Relaxed structures from a DFT study of these cases:
- atomic N on the Rh(111) surface; 1.8 N atoms/nm²
- subsurface interstitial N under the Rh(111) surface; 1.8 N atoms/nm²
- inward diffusion of N at the Rh(111) surface; 1.8 N atoms/nm²
- outward diffusion of N at the Rh(111) surface; 1.8 N atoms/nm²
- the transition state for diffusion of N into the Rh(111) surface; 1.8 N atoms/nm²

They can include metastable forms, forms that only their symmetry keeps from distorting, and reference structures, such as a clean host or a free molecule. Many lattices were held, and may come from another functional. Learned potentials proposed many of the starting structures, and made any amorphous part.

A slab (1 N and 54 Rh atoms), relaxed in rev-vdW-DF2 with the first 18 atoms held:
55
Lattice="8.0755 0 0 -4.0377 6.9936 0 0 0 24.5" pbc="T T F"
Rh 1.346 0.777 5.5
Rh 4.038 0.777 5.5
Rh 6.73 0.777 5.5
Rh 0 3.108 5.5
Rh 2.692 3.108 5.5
Rh 5.384 3.108 5.5
Rh -1.346 5.439 5.5
Rh 1.346 5.439 5.5
Rh 4.038 5.439 5.5
Rh 0 0 7.698
Rh 2.692 0 7.698
Rh 5.384 0 7.698
Rh -1.346 2.331 7.698
Rh 1.346 2.331 7.698
Rh 4.038 2.331 7.698
Rh -2.692 4.662 7.698
Rh 0 4.662 7.698
Rh 2.692 4.662 7.698
Rh 2.692 1.548 9.879
Rh -0.001 1.553 9.874
Rh 5.385 1.553 9.874
Rh -1.346 3.886 9.873
Rh 1.341 3.888 9.879
Rh 4.043 3.888 9.879
Rh -2.691 6.216 9.873
Rh -0.001 6.216 9.873
Rh 2.692 6.218 9.874
Rh 1.346 0.781 12.091
Rh 4.037 0.781 12.091
Rh 6.73 0.777 12.086
Rh 0.004 3.106 12.091
Rh 2.692 3.108 12.05
Rh 5.38 3.106 12.091
Rh -1.346 5.439 12.084
Rh 1.349 5.437 12.091
Rh 4.034 5.437 12.091
Rh 2.692 0.005 14.266
Rh 5.389 0.003 14.264
Rh 8.07 0.003 14.264
Rh 1.342 2.329 14.275
Rh 4.041 2.329 14.275
Rh 6.73 2.325 14.264
Rh 0.004 4.66 14.266
Rh 2.692 4.666 14.275
Rh 5.379 4.66 14.266
Rh 2.692 1.551 16.417
Rh -1.346 3.932 16.42
Rh 1.342 3.887 16.417
Rh 4.041 3.887 16.417
Rh -2.652 6.193 16.42
Rh -0.04 6.193 16.42
Rh 5.34 1.579 16.55
Rh 2.691 6.167 16.55
Rh 0.043 1.579 16.55
N 6.73 0.777 17.574

A slab (1 N and 54 Rh atoms), relaxed in rev-vdW-DF2 with the first 18 atoms held:
55
Lattice="8.0755 0 0 -4.0377 6.9936 0 0 0 24.5" pbc="T T F"
Rh 1.346 0.777 5.5
Rh 4.038 0.777 5.5
Rh 6.73 0.777 5.5
Rh 0 3.108 5.5
Rh 2.692 3.108 5.5
Rh 5.384 3.108 5.5
Rh -1.346 5.439 5.5
Rh 1.346 5.439 5.5
Rh 4.038 5.439 5.5
Rh 0 0 7.698
Rh 2.692 0 7.698
Rh 5.384 0 7.698
Rh -1.346 2.331 7.698
Rh 1.346 2.331 7.698
Rh 4.038 2.331 7.698
Rh -2.692 4.662 7.698
Rh 0 4.662 7.698
Rh 2.692 4.662 7.698
Rh 2.692 1.546 9.878
Rh -0.001 1.555 9.877
Rh 5.385 1.555 9.877
Rh -1.346 3.884 9.877
Rh 1.345 3.885 9.87
Rh 4.038 3.885 9.87
Rh -2.685 6.22 9.878
Rh -0.007 6.22 9.878
Rh 2.692 6.217 9.87
Rh 1.341 0.779 12.094
Rh 4.042 0.779 12.094
Rh 6.729 0.774 12.093
Rh 0.003 3.11 12.093
Rh 2.692 3.098 12.06
Rh 5.381 3.11 12.093
Rh -1.346 5.434 12.094
Rh 1.337 5.444 12.061
Rh 4.047 5.444 12.061
Rh 2.692 4.662 14.155
Rh 2.692 0 14.264
Rh -1.346 2.331 14.278
Rh 1.349 2.335 14.283
Rh 4.033 2.335 14.283
Rh 0.006 4.663 14.283
Rh 5.378 4.663 14.283
Rh 1.347 6.987 14.283
Rh 4.036 6.988 14.283
N 2.692 4.661 16.066
Rh 2.692 1.52 16.436
Rh -0.001 1.554 16.438
Rh 5.385 1.554 16.438
Rh -1.346 3.884 16.438
Rh -2.663 6.233 16.436
Rh -0.029 6.233 16.436
Rh 1.173 3.785 16.718
Rh 4.21 3.785 16.718
Rh 2.692 6.415 16.718

A slab (1 N and 54 Rh atoms), relaxed in rev-vdW-DF2 with the first 18 atoms held:
55
Lattice="8.0755 0 0 -4.0377 6.9936 0 0 0 24.5" pbc="T T F"
Rh 1.346 0.777 5.5
Rh 4.038 0.777 5.5
Rh 6.73 0.777 5.5
Rh 0 3.108 5.5
Rh 2.692 3.108 5.5
Rh 5.384 3.108 5.5
Rh -1.346 5.439 5.5
Rh 1.346 5.439 5.5
Rh 4.038 5.439 5.5
Rh 0 0 7.698
Rh 2.692 0 7.698
Rh 5.384 0 7.698
Rh -1.346 2.331 7.698
Rh 1.346 2.331 7.698
Rh 4.038 2.331 7.698
Rh -2.692 4.662 7.698
Rh 0 4.662 7.698
Rh 2.692 4.662 7.698
Rh 0 1.552 9.879
Rh 2.69 1.555 9.872
Rh 5.385 1.555 9.872
Rh -1.347 3.886 9.879
Rh 1.347 3.886 9.879
Rh 4.038 3.887 9.876
Rh -2.693 6.216 9.876
Rh 0 6.215 9.872
Rh 2.693 6.216 9.876
Rh 1.346 0.782 12.084
Rh 4.038 0.777 12.052
Rh 6.729 0.782 12.084
Rh 0 3.108 12.086
Rh 2.688 3.106 12.084
Rh 5.388 3.106 12.084
Rh -1.342 5.437 12.084
Rh 1.342 5.437 12.084
Rh 4.038 5.44 12.083
Rh -0.001 0.001 14.281
Rh -1.331 2.341 14.27
Rh 1.33 2.34 14.271
Rh 4.037 2.376 14.257
Rh -0.001 4.645 14.27
Rh -2.692 4.662 14.281
Rh 2.691 4.662 14.281
Rh -1.385 6.971 14.257
Rh 1.384 6.971 14.256
N 4.033 0.781 15.613
Rh -0.001 1.528 16.435
Rh -1.37 3.9 16.434
Rh 1.368 3.9 16.435
Rh 4.037 3.925 16.462
Rh -2.727 6.198 16.462
Rh 2.724 6.198 16.461
Rh 2.576 1.621 16.614
Rh 5.496 1.62 16.609
Rh -0.001 6.087 16.609

A slab (1 N and 54 Rh atoms), relaxed in rev-vdW-DF2 with the first 18 atoms held:
55
Lattice="8.0755 0 0 -4.0377 6.9936 0 0 0 24.5" pbc="T T F"
Rh 1.346 0.777 5.5
Rh 4.038 0.777 5.5
Rh 6.73 0.777 5.5
Rh 0 3.108 5.5
Rh 2.692 3.108 5.5
Rh 5.384 3.108 5.5
Rh -1.346 5.439 5.5
Rh 1.346 5.439 5.5
Rh 4.038 5.439 5.5
Rh 0 0 7.698
Rh 2.692 0 7.698
Rh 5.384 0 7.698
Rh -1.346 2.331 7.698
Rh 1.346 2.331 7.698
Rh 4.038 2.331 7.698
Rh -2.692 4.662 7.698
Rh 0 4.662 7.698
Rh 2.692 4.662 7.698
Rh -2.692 6.217 9.837
Rh 0 1.554 9.879
Rh 2.692 1.554 9.879
Rh 5.384 1.554 9.878
Rh -1.346 3.885 9.879
Rh 1.346 3.885 9.881
Rh 4.038 3.885 9.879
Rh 0 6.217 9.879
Rh 2.692 6.217 9.879
Rh 1.346 0.764 12.067
Rh 4.038 0.777 12.098
Rh 6.73 0.777 12.098
Rh -0.007 3.104 12.074
Rh 2.699 3.104 12.074
Rh 5.384 3.109 12.098
Rh -1.358 5.446 12.067
Rh 1.346 5.447 12.074
Rh 4.049 5.446 12.067
Rh 5.383 0.016 14.303
Rh 1.346 2.26 14.286
Rh 4.051 2.323 14.303
Rh 6.716 2.323 14.303
Rh -2.692 4.667 14.271
Rh -0.062 4.698 14.286
Rh 2.754 4.698 14.286
Rh -4.034 6.991 14.271
Rh -1.35 6.991 14.271
N 1.346 3.885 15.297
Rh -2.692 6.217 16.425
Rh -0.024 1.534 16.492
Rh 2.715 1.534 16.492
Rh 5.383 1.554 16.464
Rh -1.375 3.875 16.493
Rh 4.067 3.875 16.493
Rh -0.006 6.247 16.493
Rh 2.698 6.247 16.492
Rh 1.345 3.885 17.111

A slab (1 N and 54 Rh atoms), relaxed in rev-vdW-DF2 with the first 18 atoms held:
55
Lattice="8.0755 0 0 -4.0377 6.9936 0 0 0 24.5" pbc="T T F"
Rh 1.346 0.777 5.5
Rh 4.038 0.777 5.5
Rh 6.73 0.777 5.5
Rh 0 3.108 5.5
Rh 2.692 3.108 5.5
Rh 5.384 3.108 5.5
Rh -1.346 5.439 5.5
Rh 1.346 5.439 5.5
Rh 4.038 5.439 5.5
Rh 0 0 7.698
Rh 2.692 0 7.698
Rh 5.384 0 7.698
Rh -1.346 2.331 7.698
Rh 1.346 2.331 7.698
Rh 4.038 2.331 7.698
Rh -2.692 4.662 7.698
Rh 0 4.662 7.698
Rh 2.692 4.662 7.698
Rh 4.038 3.885 9.842
Rh 0 1.554 9.879
Rh 2.693 1.552 9.875
Rh 5.383 1.552 9.875
Rh -1.345 3.887 9.875
Rh 1.345 3.887 9.875
Rh -2.69 6.216 9.875
Rh 0 6.217 9.87
Rh 2.69 6.216 9.875
Rh 4.038 0.741 12.092
Rh 1.349 0.775 12.111
Rh 6.727 0.775 12.111
Rh 0 3.112 12.111
Rh 2.623 3.068 12.052
Rh 5.453 3.068 12.052
Rh -1.315 5.457 12.092
Rh 1.315 5.457 12.092
Rh 4.038 5.519 12.052
N 4.038 3.885 13.213
Rh 0 0.028 14.334
Rh 2.689 0.001 14.309
Rh 5.386 0.001 14.309
Rh -1.322 2.317 14.334
Rh 1.321 2.317 14.334
Rh 0 4.659 14.309
Rh 4.038 2.264 14.392
Rh -2.634 4.696 14.392
Rh 2.634 4.696 14.392
Rh 0 1.554 16.508
Rh 2.681 1.55 16.507
Rh 5.394 1.55 16.507
Rh -1.337 3.878 16.507
Rh 1.337 3.878 16.507
Rh -2.693 6.227 16.507
Rh 0 6.217 16.476
Rh 2.693 6.227 16.507
Rh 4.038 3.885 16.568

A slab (1 N and 54 Rh atoms), relaxed in rev-vdW-DF2 with the first 18 atoms held:
55
Lattice="8.0755 0 0 -4.0377 6.9936 0 0 0 24.5" pbc="T T F"
Rh 1.346 0.777 5.5
Rh 4.038 0.777 5.5
Rh 6.73 0.777 5.5
Rh 0 3.108 5.5
Rh 2.692 3.108 5.5
Rh 5.384 3.108 5.5
Rh -1.346 5.439 5.5
Rh 1.346 5.439 5.5
Rh 4.038 5.439 5.5
Rh 0 0 7.698
Rh 2.692 0 7.698
Rh 5.384 0 7.698
Rh -1.346 2.331 7.698
Rh 1.346 2.331 7.698
Rh 4.038 2.331 7.698
Rh -2.692 4.662 7.698
Rh 0 4.662 7.698
Rh 2.692 4.662 7.698
Rh 0 1.542 9.863
Rh 2.692 1.555 9.891
Rh 5.383 1.555 9.891
Rh -1.35 3.883 9.861
Rh 1.35 3.883 9.861
Rh 4.038 3.885 9.891
Rh -2.703 6.223 9.863
Rh 0 6.221 9.861
Rh 2.702 6.223 9.863
Rh 1.354 0.782 12.127
Rh 4.038 0.795 12.125
Rh 6.721 0.782 12.127
Rh 0 2.96 12.053
Rh 2.707 3.1 12.125
Rh 5.368 3.099 12.125
Rh 4.038 5.431 12.127
Rh -1.475 5.514 12.053
Rh 1.474 5.514 12.053
N 0 4.663 12.841
Rh -0.001 0 14.336
Rh 2.694 0.004 14.348
Rh 5.38 0.004 14.348
Rh 1.351 2.332 14.348
Rh 4.037 2.331 14.323
Rh 6.724 2.332 14.348
Rh 2.694 4.658 14.348
Rh 5.381 4.658 14.348
Rh 0 4.662 14.708
Rh 0 1.566 16.496
Rh 2.702 1.56 16.513
Rh 5.374 1.56 16.513
Rh 4.038 3.874 16.513
Rh -2.682 6.211 16.496
Rh 2.682 6.211 16.496
Rh -1.421 3.842 16.631
Rh 1.421 3.842 16.631
Rh 0 6.303 16.631

A slab (1 N and 54 Rh atoms), relaxed in rev-vdW-DF2 with the first 18 atoms held:
55
Lattice="8.0755 0 0 -4.0377 6.9936 0 0 0 24.5" pbc="T T F"
Rh 1.346 0.777 5.5
Rh 4.038 0.777 5.5
Rh 6.73 0.777 5.5
Rh 0 3.108 5.5
Rh 2.692 3.108 5.5
Rh 5.384 3.108 5.5
Rh -1.346 5.439 5.5
Rh 1.346 5.439 5.5
Rh 4.038 5.439 5.5
Rh 0 0 7.698
Rh 2.692 0 7.698
Rh 5.384 0 7.698
Rh -1.346 2.331 7.698
Rh 1.346 2.331 7.698
Rh 4.038 2.331 7.698
Rh -2.692 4.662 7.698
Rh 0 4.662 7.698
Rh 2.692 4.662 7.698
Rh 0 1.554 9.873
Rh 2.692 1.554 9.873
Rh 5.384 1.552 9.875
Rh -1.344 3.884 9.879
Rh 1.346 3.886 9.873
Rh 4.036 3.884 9.879
Rh -2.692 6.219 9.879
Rh 0.002 6.218 9.875
Rh 2.69 6.218 9.875
Rh 1.346 0.774 12.083
Rh 4.038 0.777 12.089
Rh 6.729 0.777 12.089
Rh -0.003 3.11 12.083
Rh 2.695 3.11 12.083
Rh 5.384 3.107 12.083
Rh -1.345 5.44 12.083
Rh 1.346 5.44 12.089
Rh 4.036 5.44 12.083
Rh 1.346 2.331 14.232
Rh -2.692 4.662 14.25
Rh 0.005 0.009 14.276
Rh 2.687 0.009 14.276
Rh 5.384 0 14.27
Rh -1.336 2.331 14.276
Rh 4.028 2.331 14.276
Rh 0.005 4.654 14.276
Rh 2.686 4.654 14.276
Rh 5.384 1.551 16.436
Rh -1.384 3.908 16.412
Rh 4.076 3.907 16.412
Rh -2.692 6.172 16.412
Rh 0.002 6.218 16.436
Rh 2.689 6.218 16.436
Rh -0.051 1.525 16.499
Rh 2.743 1.525 16.499
Rh 1.346 3.944 16.499
N 1.346 2.331 17.502

A slab (1 N and 54 Rh atoms), relaxed in rev-vdW-DF2 with the first 18 atoms held:
55
Lattice="8.0755 0 0 -4.0377 6.9936 0 0 0 24.5" pbc="T T F"
Rh 1.346 0.777 5.5
Rh 4.038 0.777 5.5
Rh 6.73 0.777 5.5
Rh 0 3.108 5.5
Rh 2.692 3.108 5.5
Rh 5.384 3.108 5.5
Rh -1.346 5.439 5.5
Rh 1.346 5.439 5.5
Rh 4.038 5.439 5.5
Rh 0 0 7.698
Rh 2.692 0 7.698
Rh 5.384 0 7.698
Rh -1.346 2.331 7.698
Rh 1.346 2.331 7.698
Rh 4.038 2.331 7.698
Rh -2.692 4.662 7.698
Rh 0 4.662 7.698
Rh 2.692 4.662 7.698
Rh -0.027 1.57 9.85
Rh 2.719 1.57 9.85
Rh -2.692 6.185 9.85
Rh 5.384 1.554 9.886
Rh -1.346 3.885 9.886
Rh 1.346 3.884 9.894
Rh 4.037 3.885 9.886
Rh -0.001 6.217 9.894
Rh 2.693 6.217 9.894
Rh 1.346 0.777 11.851
Rh 4.048 0.779 12.115
Rh 6.72 0.779 12.115
Rh -0.007 3.115 12.115
Rh 2.699 3.115 12.115
Rh 5.384 3.108 12.126
Rh -1.343 5.43 12.115
Rh 1.346 5.439 12.124
Rh 4.035 5.43 12.115
N 1.346 0.777 13.7
Rh 4.051 2.338 14.329
Rh 6.717 2.339 14.329
Rh 5.384 4.647 14.329
Rh 0.003 4.664 14.334
Rh 2.689 4.664 14.334
Rh 1.346 6.99 14.334
Rh 1.346 2.486 14.465
Rh -1.211 6.916 14.465
Rh 3.904 6.916 14.465
Rh 5.384 1.549 16.499
Rh -1.342 3.887 16.499
Rh 4.034 3.888 16.498
Rh -0.016 1.563 16.564
Rh 2.708 1.563 16.564
Rh 1.346 3.91 16.599
Rh -2.691 6.198 16.564
Rh 0.022 6.204 16.6
Rh 2.67 6.204 16.599
